Relaxed surfaces of SrPbO2 (P21/m)

Miller indices refer to the conventional cell with roughly a = 6.5 Å, b = 3.6 Å, c = 7.7 Å, beta = 102.2°. A slab's termination, or an adsorbate's site, needn't be the most stable one. Unless it was free, the lattice is the bulk crystal's, which may come from another functional.

A (001) slab (8 O, 4 Pb and 4 Sr atoms), relaxed in r2SCAN+rVV10:
16
Lattice="3.5717 0 0 0 6.5283 0 0 0 27.3843" pbc="T T F"
Pb 0.893 6.279 7.787
O 2.679 0.825 8.857
O 0.893 4.83 9.335
Sr 0.893 2.461 9.915
Sr 2.679 5.583 10.818
O 2.679 3.214 11.392
O 0.893 0.696 11.879
Pb 2.679 1.763 12.952
Pb 0.893 4.765 14.432
O 2.679 5.832 15.505
O 0.893 3.314 15.993
Sr 0.893 0.945 16.566
Sr 2.679 4.067 17.469
O 2.679 1.698 18.049
O 0.893 5.703 18.527
Pb 2.679 0.249 19.597

A (001) slab (12 O, 6 Pb and 6 Sr atoms), relaxed in r2SCAN+rVV10 with the first 10 atoms held:
24
Lattice="3.5717 0 0 0 6.5283 0 0 0 34.107" pbc="T T F"
Pb 2.679 1.748 12.962
Pb 0.893 4.78 14.423
O 2.679 5.867 15.534
O 0.893 3.284 15.986
Sr 0.893 0.933 16.639
Sr 2.679 4.057 17.468
O 2.679 1.706 18.121
O 0.893 5.652 18.573
Pb 2.679 0.21 19.684
Pb 0.893 3.242 21.145
Pb 0.893 6.277 7.788
O 2.679 0.822 8.862
O 0.893 4.822 9.332
Sr 0.893 2.453 9.928
Sr 2.679 5.579 10.814
O 2.679 3.214 11.408
O 0.893 0.682 11.88
O 2.679 4.308 22.227
O 0.893 1.776 22.699
Sr 0.893 5.94 23.293
Sr 2.679 2.537 24.179
O 2.679 0.168 24.775
O 0.893 4.168 25.245
Pb 2.679 5.242 26.319
